Relaxed structures from a DFT study of C2H2 adsorbed on Ru(0001), with a full layer of H in fcc hollows

They can include metastable forms and reference structures, such as a clean host or a free molecule. Learned potentials proposed many of the starting structures, and made any amorphous part.

A slab (C2H18Ru64), relaxed in r2SCAN+rVV10 with the first 32 atoms held:
84
Lattice="10.788 0 0 -5.394 9.3427 0 0 0 28" pbc="T T F"
Ru 0 1.557 5
Ru 2.697 1.557 5
Ru 5.394 1.557 5
Ru 8.091 1.557 5
Ru -1.349 3.893 5
Ru 1.349 3.893 5
Ru 4.045 3.893 5
Ru 6.743 3.893 5
Ru -2.697 6.229 5
Ru 0 6.229 5
Ru 2.697 6.229 5
Ru 5.394 6.229 5
Ru -4.045 8.564 5
Ru -1.349 8.564 5
Ru 1.349 8.564 5
Ru 4.045 8.564 5
Ru 1.349 0.779 7.126
Ru 4.045 0.779 7.126
Ru 6.743 0.779 7.126
Ru 9.44 0.779 7.126
Ru 0 3.114 7.126
Ru 2.697 3.114 7.126
Ru 5.394 3.114 7.126
Ru 8.091 3.114 7.126
Ru -1.349 5.45 7.126
Ru 1.349 5.45 7.126
Ru 4.045 5.45 7.126
Ru 6.743 5.45 7.126
Ru -2.697 7.786 7.126
Ru 0 7.786 7.126
Ru 2.697 7.786 7.126
Ru 5.394 7.786 7.126
Ru -0.009 1.554 9.249
Ru 2.7 1.551 9.219
Ru 5.394 1.555 9.249
Ru 8.109 1.55 9.237
Ru -1.343 3.885 9.222
Ru 1.347 3.897 9.235
Ru 4.049 3.887 9.2
Ru 6.747 3.892 9.232
Ru -2.692 6.227 9.228
Ru 0.011 6.229 9.226
Ru 2.688 6.22 9.219
Ru 5.395 6.229 9.232
Ru -4.049 8.566 9.232
Ru -1.342 8.562 9.234
Ru 1.358 8.556 9.241
Ru 4.039 8.569 9.244
Ru 1.367 0.774 11.328
Ru 4.029 0.781 11.336
Ru 6.736 0.79 11.311
Ru 0.008 3.138 11.334
Ru 2.707 3.113 11.319
Ru 5.38 3.127 11.329
Ru 8.096 3.146 11.324
Ru 1.337 5.44 11.339
Ru 4.055 5.415 11.309
Ru -1.34 5.451 11.329
Ru 6.743 5.457 11.33
Ru -2.693 7.788 11.332
Ru 0.004 7.782 11.335
Ru 5.435 7.768 11.306
Ru 2.699 7.808 11.434
Ru 9.374 0.758 11.561
H 6.704 2.523 12.339
H 4.024 6.864 12.281
H -0.06 9.31 12.35
H 0.063 0.088 12.365
H 1.354 2.335 12.356
H 4.059 2.327 12.378
H -1.292 2.384 12.368
H -2.688 4.683 12.367
H 0.008 4.675 12.388
H 2.709 4.669 12.363
H 5.385 4.679 12.373
H -4.026 6.997 12.38
H -1.345 7.002 12.363
H 1.36 7.03 12.392
H -2.696 9.335 12.386
C 3.312 8.731 13.145
H 7.045 0.764 13.336
C 8.139 0.617 13.455
H 4.091 8.335 13.791
H 8.519 1.265 14.244

A slab (C2H18Ru64), relaxed in rev-vdW-DF2 with the first 32 atoms held:
84
Lattice="10.8452 0 0 -5.4226 9.3922 0 0 0 28.1484" pbc="T T F"
Ru 0 1.565 5.027
Ru 2.711 1.565 5.027
Ru 5.423 1.565 5.027
Ru 8.134 1.565 5.027
Ru -1.356 3.914 5.027
Ru 1.356 3.914 5.027
Ru 4.066 3.914 5.027
Ru 6.779 3.914 5.027
Ru -2.711 6.262 5.027
Ru 0 6.262 5.027
Ru 2.711 6.262 5.027
Ru 5.423 6.262 5.027
Ru -4.066 8.609 5.027
Ru -1.356 8.609 5.027
Ru 1.356 8.609 5.027
Ru 4.066 8.609 5.027
Ru 1.356 0.783 7.164
Ru 4.066 0.783 7.164
Ru 6.779 0.783 7.164
Ru 9.49 0.783 7.164
Ru 0 3.131 7.164
Ru 2.711 3.131 7.164
Ru 5.423 3.131 7.164
Ru 8.134 3.131 7.164
Ru -1.356 5.479 7.164
Ru 1.356 5.479 7.164
Ru 4.066 5.479 7.164
Ru 6.779 5.479 7.164
Ru -2.711 7.827 7.164
Ru 0 7.827 7.164
Ru 2.711 7.827 7.164
Ru 5.423 7.827 7.164
Ru -0.009 1.561 9.299
Ru 2.714 1.56 9.268
Ru 5.424 1.563 9.295
Ru 8.152 1.559 9.286
Ru -1.35 3.906 9.27
Ru 1.355 3.917 9.282
Ru 4.07 3.907 9.251
Ru 6.784 3.912 9.279
Ru -2.706 6.26 9.276
Ru 0.011 6.261 9.274
Ru 2.703 6.253 9.268
Ru 5.424 6.262 9.279
Ru -4.07 8.612 9.28
Ru -1.349 8.607 9.281
Ru 1.366 8.602 9.289
Ru 4.061 8.613 9.293
Ru 1.374 0.778 11.388
Ru 4.052 0.785 11.394
Ru 6.769 0.795 11.37
Ru 2.72 3.129 11.378
Ru 5.41 3.144 11.387
Ru 0.008 3.154 11.393
Ru 8.138 3.161 11.382
Ru 4.076 5.447 11.368
Ru -1.348 5.481 11.389
Ru 1.346 5.471 11.398
Ru 6.779 5.486 11.389
Ru -2.707 7.829 11.391
Ru 0.004 7.823 11.393
Ru 5.463 7.809 11.364
Ru 2.715 7.85 11.49
Ru 9.425 0.763 11.612
H 0.065 0.077 12.43
H 1.359 2.346 12.425
H 4.079 2.341 12.444
H -1.303 2.402 12.435
H 6.741 2.535 12.41
H -2.703 4.709 12.435
H 2.724 4.696 12.43
H 5.415 4.703 12.44
H 4.049 6.905 12.354
H -4.048 7.033 12.447
H -1.353 7.039 12.431
H -0.061 9.359 12.42
H 0.007 4.701 12.455
H 1.367 7.067 12.459
H -2.709 9.385 12.453
C 3.335 8.784 13.206
H 7.073 0.758 13.406
C 8.179 0.623 13.513
H 4.114 8.384 13.862
H 8.561 1.282 14.303

A slab (C2H18Ru64), relaxed in vdW-DF2 with the first 32 atoms held:
84
Lattice="11.1785 0 0 -5.5893 9.6809 0 0 0 29.0136" pbc="T T F"
Ru 0 1.613 5.181
Ru 2.795 1.613 5.181
Ru 5.589 1.613 5.181
Ru 8.384 1.613 5.181
Ru -1.398 4.034 5.181
Ru 1.398 4.034 5.181
Ru 4.191 4.034 5.181
Ru 6.987 4.034 5.181
Ru -2.795 6.455 5.181
Ru 0 6.455 5.181
Ru 2.795 6.455 5.181
Ru 5.589 6.455 5.181
Ru -4.191 8.874 5.181
Ru -1.398 8.874 5.181
Ru 1.398 8.874 5.181
Ru 4.191 8.874 5.181
Ru 1.398 0.807 7.384
Ru 4.191 0.807 7.384
Ru 6.987 0.807 7.384
Ru 9.782 0.807 7.384
Ru 0 3.227 7.384
Ru 2.795 3.227 7.384
Ru 5.589 3.227 7.384
Ru 8.384 3.227 7.384
Ru -1.398 5.647 7.384
Ru 1.398 5.647 7.384
Ru 4.191 5.647 7.384
Ru 6.987 5.647 7.384
Ru -2.795 8.068 7.384
Ru 0 8.068 7.384
Ru 2.795 8.068 7.384
Ru 5.589 8.068 7.384
Ru 2.8 1.616 9.546
Ru 2.799 6.445 9.545
Ru -0.003 1.614 9.586
Ru 5.602 1.614 9.586
Ru 8.383 1.611 9.566
Ru -1.394 4.035 9.568
Ru 1.397 4.033 9.559
Ru 4.202 4.035 9.57
Ru 6.989 4.024 9.56
Ru -2.793 6.451 9.562
Ru 0.013 6.457 9.558
Ru 5.59 6.455 9.559
Ru -4.186 8.872 9.569
Ru -1.388 8.876 9.564
Ru 1.417 8.875 9.585
Ru 4.186 8.858 9.568
Ru 1.413 0.81 11.741
Ru 4.154 0.827 11.727
Ru 9.807 0.822 11.702
Ru 2.795 3.222 11.734
Ru 8.392 3.24 11.741
Ru 5.588 3.255 11.747
Ru -1.387 5.645 11.743
Ru 4.202 5.643 11.737
Ru 1.4 5.654 11.735
Ru 6.989 5.65 11.741
Ru -0.031 8.025 11.719
Ru -2.786 8.077 11.741
Ru 5.616 8.054 11.731
Ru 0.013 3.256 11.752
Ru 7.03 0.793 11.896
Ru 2.809 8.124 11.875
H 5.499 0.006 12.637
H -1.382 2.473 12.749
H -5.503 9.656 12.741
H 1.392 2.425 12.769
H 4.201 2.425 12.769
H 6.971 2.456 12.756
H -2.789 4.845 12.762
H 0.01 4.848 12.782
H 2.799 4.841 12.752
H 5.591 4.856 12.781
H -4.182 7.254 12.768
H -1.399 7.255 12.781
H 1.411 7.258 12.759
H 4.191 7.263 12.774
H -2.791 9.678 12.782
C 2.754 9.419 13.514
H 9.29 0.215 13.822
C 7.276 0.127 14.31
H 0.796 9.21 14.428
H 7.398 0.933 15.028

A slab (C2H18Ru64), relaxed in RPBE with the first 32 atoms held:
84
Lattice="10.939 0 0 -5.4695 9.4735 0 0 0 28.392" pbc="T T F"
Ru 0 1.579 5.07
Ru 2.735 1.579 5.07
Ru 5.47 1.579 5.07
Ru 8.204 1.579 5.07
Ru -1.368 3.947 5.07
Ru 1.368 3.947 5.07
Ru 4.102 3.947 5.07
Ru 6.837 3.947 5.07
Ru -2.735 6.316 5.07
Ru 0 6.316 5.07
Ru 2.735 6.316 5.07
Ru 5.469 6.316 5.07
Ru -4.102 8.684 5.07
Ru -1.368 8.684 5.07
Ru 1.368 8.684 5.07
Ru 4.102 8.684 5.07
Ru 1.368 0.79 7.226
Ru 4.102 0.79 7.226
Ru 6.837 0.79 7.226
Ru 9.572 0.79 7.226
Ru 0 3.158 7.226
Ru 2.735 3.158 7.226
Ru 5.469 3.158 7.226
Ru 8.204 3.158 7.226
Ru -1.368 5.526 7.226
Ru 1.368 5.526 7.226
Ru 4.102 5.526 7.226
Ru 6.837 5.526 7.226
Ru -2.735 7.895 7.226
Ru 0 7.895 7.226
Ru 2.735 7.895 7.226
Ru 5.47 7.895 7.226
Ru 2.737 1.574 9.346
Ru 4.105 3.943 9.327
Ru 2.726 6.309 9.348
Ru -0.009 1.575 9.378
Ru 5.474 1.576 9.372
Ru 8.225 1.572 9.364
Ru -1.362 3.941 9.351
Ru 6.843 3.948 9.357
Ru 1.364 3.953 9.363
Ru -2.73 6.315 9.354
Ru 0.012 6.317 9.354
Ru 5.471 6.319 9.359
Ru -4.106 8.686 9.359
Ru -1.362 8.681 9.359
Ru 1.38 8.676 9.361
Ru 4.094 8.687 9.371
Ru 6.818 0.8 11.445
Ru 1.388 0.788 11.485
Ru 4.087 0.796 11.491
Ru 0.009 3.187 11.492
Ru 2.744 3.158 11.476
Ru 5.452 3.173 11.48
Ru 8.21 3.185 11.474
Ru -1.362 5.529 11.488
Ru 1.357 5.52 11.498
Ru 4.112 5.491 11.464
Ru 6.838 5.532 11.489
Ru -2.729 7.898 11.489
Ru 0.011 7.898 11.491
Ru 5.515 7.877 11.46
Ru 2.73 7.942 11.613
Ru 9.512 0.772 11.746
H 4.067 6.969 12.419
H 0.071 0.082 12.519
H -1.328 2.414 12.53
H 1.372 2.37 12.504
H 4.107 2.366 12.523
H 6.8 2.468 12.462
H 0.003 4.748 12.536
H 2.745 4.738 12.51
H 5.469 4.746 12.522
H -2.732 4.75 12.516
H -4.082 7.094 12.528
H -1.363 7.106 12.508
H 1.384 7.126 12.547
H -2.729 9.465 12.533
H -0.028 9.464 12.504
C 3.393 8.848 13.349
H 7.415 0.977 13.72
C 8.45 0.629 13.815
H 4.186 8.366 13.93
H 8.995 1.129 14.623

A slab (H16Ru64), relaxed in RPBE with the first 32 atoms held:
80
Lattice="10.939 0 0 -5.4695 9.4735 0 0 0 28.392" pbc="T T F"
Ru 0 1.579 5.07
Ru 2.735 1.579 5.07
Ru 5.47 1.579 5.07
Ru 8.204 1.579 5.07
Ru -1.368 3.947 5.07
Ru 1.368 3.947 5.07
Ru 4.102 3.947 5.07
Ru 6.837 3.947 5.07
Ru -2.735 6.316 5.07
Ru 0 6.316 5.07
Ru 2.735 6.316 5.07
Ru 5.469 6.316 5.07
Ru -4.102 8.684 5.07
Ru -1.368 8.684 5.07
Ru 1.368 8.684 5.07
Ru 4.102 8.684 5.07
Ru 1.368 0.79 7.226
Ru 4.102 0.79 7.226
Ru 6.837 0.79 7.226
Ru 9.572 0.79 7.226
Ru 0 3.158 7.226
Ru 2.735 3.158 7.226
Ru 5.469 3.158 7.226
Ru 8.204 3.158 7.226
Ru -1.368 5.526 7.226
Ru 1.368 5.526 7.226
Ru 4.102 5.526 7.226
Ru 6.837 5.526 7.226
Ru -2.735 7.895 7.226
Ru 0 7.895 7.226
Ru 2.735 7.895 7.226
Ru 5.47 7.895 7.226
Ru 0.005 1.577 9.359
Ru 2.739 1.577 9.359
Ru 5.474 1.577 9.359
Ru 8.209 1.577 9.359
Ru -1.363 3.945 9.359
Ru 1.372 3.945 9.359
Ru 4.107 3.945 9.359
Ru 6.841 3.945 9.359
Ru -2.73 6.314 9.359
Ru 0.005 6.313 9.359
Ru 2.739 6.314 9.359
Ru 5.474 6.313 9.359
Ru -4.098 8.682 9.359
Ru -1.363 8.682 9.359
Ru 1.372 8.682 9.359
Ru 4.107 8.682 9.359
Ru 1.373 0.786 11.494
Ru 4.108 0.786 11.494
Ru 6.843 0.786 11.494
Ru 9.578 0.786 11.494
Ru 0.006 3.155 11.494
Ru 2.741 3.155 11.494
Ru 5.475 3.155 11.494
Ru 8.21 3.155 11.494
Ru -1.362 5.523 11.493
Ru 1.373 5.523 11.494
Ru 4.108 5.523 11.493
Ru 6.843 5.523 11.494
Ru -2.729 7.891 11.494
Ru 0.006 7.891 11.494
Ru 2.74 7.891 11.494
Ru 5.475 7.891 11.494
H -1.36 2.364 12.52
H 1.375 2.364 12.52
H 4.11 2.364 12.52
H 6.845 2.364 12.52
H -2.727 4.732 12.52
H 0.008 4.732 12.52
H 2.743 4.732 12.52
H 5.478 4.732 12.52
H -4.094 7.101 12.52
H -1.36 7.101 12.52
H 1.375 7.101 12.52
H 4.11 7.101 12.52
H -5.462 9.469 12.52
H -2.727 9.469 12.52
H 0.008 9.469 12.52
H 2.743 9.469 12.52

A slab (C2H18Ru64), relaxed in rev-vdW-DF2 with the first 32 atoms held:
84
Lattice="10.8452 0 0 -5.4226 9.3922 0 0 0 28.1484" pbc="T T F"
Ru 0 1.565 5.027
Ru 2.711 1.565 5.027
Ru 5.423 1.565 5.027
Ru 8.134 1.565 5.027
Ru -1.356 3.914 5.027
Ru 1.356 3.914 5.027
Ru 4.066 3.914 5.027
Ru 6.779 3.914 5.027
Ru -2.711 6.262 5.027
Ru 0 6.262 5.027
Ru 2.711 6.262 5.027
Ru 5.423 6.262 5.027
Ru -4.066 8.609 5.027
Ru -1.356 8.609 5.027
Ru 1.356 8.609 5.027
Ru 4.066 8.609 5.027
Ru 1.356 0.783 7.164
Ru 4.066 0.783 7.164
Ru 6.779 0.783 7.164
Ru 9.49 0.783 7.164
Ru 0 3.131 7.164
Ru 2.711 3.131 7.164
Ru 5.423 3.131 7.164
Ru 8.134 3.131 7.164
Ru -1.356 5.479 7.164
Ru 1.356 5.479 7.164
Ru 4.066 5.479 7.164
Ru 6.779 5.479 7.164
Ru -2.711 7.827 7.164
Ru 0 7.827 7.164
Ru 2.711 7.827 7.164
Ru 5.423 7.827 7.164
Ru 0.012 1.568 9.293
Ru 2.713 1.56 9.283
Ru 5.425 1.561 9.281
Ru 8.148 1.567 9.277
Ru -1.36 3.917 9.258
Ru 1.351 3.91 9.279
Ru 4.071 3.908 9.303
Ru 6.783 3.907 9.275
Ru -2.702 6.262 9.283
Ru 0.003 6.252 9.273
Ru 2.716 6.257 9.283
Ru 5.425 6.258 9.266
Ru -4.057 8.609 9.291
Ru -1.356 8.612 9.277
Ru 1.36 8.605 9.275
Ru 4.08 8.612 9.28
Ru 4.093 0.773 11.388
Ru 6.787 0.783 11.386
Ru 9.454 0.764 11.38
Ru 2.725 3.139 11.398
Ru 5.455 3.122 11.395
Ru 8.147 3.124 11.387
Ru -1.347 5.476 11.389
Ru 1.362 5.51 11.386
Ru 4.079 5.484 11.393
Ru 6.781 5.474 11.384
Ru -2.687 7.802 11.391
Ru 0.01 7.821 11.387
Ru 2.729 7.821 11.392
Ru 5.424 7.788 11.381
Ru 1.366 0.792 11.545
Ru 0.054 3.119 11.485
H 4.13 2.326 12.419
H 6.803 2.345 12.443
H -1.334 2.361 12.43
H -2.704 4.692 12.428
H 0.003 4.688 12.444
H 5.429 4.68 12.439
H 2.734 4.799 12.424
H -4.052 7.043 12.44
H -1.339 7.03 12.442
H 1.362 7.048 12.442
H 5.373 9.308 12.351
H -2.666 9.353 12.42
H 0.011 9.384 12.434
H 2.712 9.389 12.447
H 4.083 7.043 12.452
C 1.218 2.42 12.985
H 2.146 3.016 13.297
C 1.074 1.271 13.783
H 0.086 0.92 14.082
H 1.899 0.955 14.43

A slab (C2H18Ru64), relaxed in vdW-DF2 with the first 32 atoms held:
84
Lattice="11.1785 0 0 -5.5893 9.6809 0 0 0 29.0136" pbc="T T F"
Ru 0 1.613 5.181
Ru 2.795 1.613 5.181
Ru 5.589 1.613 5.181
Ru 8.384 1.613 5.181
Ru -1.398 4.034 5.181
Ru 1.398 4.034 5.181
Ru 4.191 4.034 5.181
Ru 6.987 4.034 5.181
Ru -2.795 6.455 5.181
Ru 0 6.455 5.181
Ru 2.795 6.455 5.181
Ru 5.589 6.455 5.181
Ru -4.191 8.874 5.181
Ru -1.398 8.874 5.181
Ru 1.398 8.874 5.181
Ru 4.191 8.874 5.181
Ru 1.398 0.807 7.384
Ru 4.191 0.807 7.384
Ru 6.987 0.807 7.384
Ru 9.782 0.807 7.384
Ru 0 3.227 7.384
Ru 2.795 3.227 7.384
Ru 5.589 3.227 7.384
Ru 8.384 3.227 7.384
Ru -1.398 5.647 7.384
Ru 1.398 5.647 7.384
Ru 4.191 5.647 7.384
Ru 6.987 5.647 7.384
Ru -2.795 8.068 7.384
Ru 0 8.068 7.384
Ru 2.795 8.068 7.384
Ru 5.589 8.068 7.384
Ru -1.397 4.037 9.545
Ru 5.595 6.449 9.546
Ru 0.015 1.621 9.584
Ru 2.797 1.603 9.565
Ru 5.595 1.608 9.566
Ru 8.398 1.615 9.558
Ru 1.387 4.028 9.567
Ru 4.196 4.026 9.589
Ru 6.993 4.028 9.557
Ru 0.004 6.444 9.557
Ru -2.783 6.455 9.569
Ru 2.801 6.452 9.569
Ru -4.179 8.878 9.587
Ru -1.396 8.874 9.562
Ru 1.402 8.869 9.562
Ru 4.204 8.874 9.565
Ru 4.211 0.802 11.737
Ru 6.997 0.808 11.738
Ru 9.736 0.79 11.718
Ru 2.822 3.233 11.703
Ru 5.627 3.217 11.749
Ru 8.395 3.218 11.736
Ru -1.387 5.65 11.738
Ru 6.987 5.643 11.733
Ru 1.404 5.671 11.734
Ru 4.208 5.654 11.744
Ru -2.764 8.04 11.746
Ru 5.594 8.017 11.727
Ru 0.01 8.059 11.741
Ru 2.814 8.059 11.745
Ru 1.413 0.837 11.893
Ru 0.069 3.2 11.874
H 5.543 9.597 12.64
H 4.251 2.404 12.746
H -2.79 4.835 12.749
H 2.817 4.919 12.739
H -1.389 2.441 12.755
H 7.007 2.415 12.778
H 0 4.83 12.773
H 5.595 4.824 12.768
H -4.173 7.261 12.77
H -1.375 7.25 12.781
H 1.405 7.264 12.77
H 4.201 7.258 12.787
H -2.765 9.645 12.755
H 0.01 9.674 12.757
H 2.793 9.673 12.779
C 1.161 2.503 13.51
H 2.053 3.082 13.81
C 0.967 1.388 14.311
H 0.003 0.918 14.436
H 1.731 1.09 15.024

A slab (C2H18Ru64), relaxed in RPBE with the first 32 atoms held:
84
Lattice="10.939 0 0 -5.4695 9.4735 0 0 0 28.392" pbc="T T F"
Ru 0 1.579 5.07
Ru 2.735 1.579 5.07
Ru 5.47 1.579 5.07
Ru 8.204 1.579 5.07
Ru -1.368 3.947 5.07
Ru 1.368 3.947 5.07
Ru 4.102 3.947 5.07
Ru 6.837 3.947 5.07
Ru -2.735 6.316 5.07
Ru 0 6.316 5.07
Ru 2.735 6.316 5.07
Ru 5.469 6.316 5.07
Ru -4.102 8.684 5.07
Ru -1.368 8.684 5.07
Ru 1.368 8.684 5.07
Ru 4.102 8.684 5.07
Ru 1.368 0.79 7.226
Ru 4.102 0.79 7.226
Ru 6.837 0.79 7.226
Ru 9.572 0.79 7.226
Ru 0 3.158 7.226
Ru 2.735 3.158 7.226
Ru 5.469 3.158 7.226
Ru 8.204 3.158 7.226
Ru -1.368 5.526 7.226
Ru 1.368 5.526 7.226
Ru 4.102 5.526 7.226
Ru 6.837 5.526 7.226
Ru -2.735 7.895 7.226
Ru 0 7.895 7.226
Ru 2.735 7.895 7.226
Ru 5.47 7.895 7.226
Ru -1.371 3.952 9.336
Ru 5.471 6.312 9.344
Ru 0.013 1.582 9.372
Ru 2.736 1.573 9.36
Ru 5.472 1.575 9.36
Ru 8.218 1.581 9.355
Ru 1.362 3.943 9.358
Ru 4.105 3.941 9.384
Ru 6.842 3.941 9.351
Ru -2.725 6.317 9.361
Ru 0.003 6.306 9.351
Ru 2.739 6.312 9.362
Ru -4.092 8.685 9.369
Ru -1.368 8.687 9.355
Ru 1.371 8.68 9.352
Ru 4.115 8.687 9.359
Ru 4.13 0.779 11.484
Ru 6.846 0.79 11.484
Ru 9.534 0.77 11.475
Ru 5.505 3.15 11.492
Ru 2.747 3.166 11.497
Ru 8.215 3.151 11.484
Ru -1.359 5.526 11.486
Ru 4.115 5.533 11.491
Ru 6.84 5.522 11.481
Ru 1.373 5.559 11.482
Ru -2.709 7.869 11.488
Ru 0.009 7.889 11.485
Ru 2.753 7.889 11.49
Ru 5.47 7.854 11.478
Ru 0.057 3.145 11.594
Ru 1.378 0.803 11.671
H 5.426 9.393 12.438
H -1.348 2.386 12.51
H 4.161 2.354 12.494
H 6.862 2.364 12.525
H -2.73 4.735 12.506
H 0.001 4.727 12.525
H 5.476 4.723 12.519
H 2.758 4.829 12.499
H -4.087 7.1 12.518
H -1.35 7.092 12.524
H 1.373 7.11 12.522
H 4.115 7.104 12.534
H -2.695 9.435 12.508
H 0.011 9.466 12.514
H 2.733 9.469 12.527
C 1.219 2.444 13.109
H 2.144 3.04 13.415
C 1.075 1.293 13.917
H 0.089 0.935 14.209
H 1.893 0.99 14.577
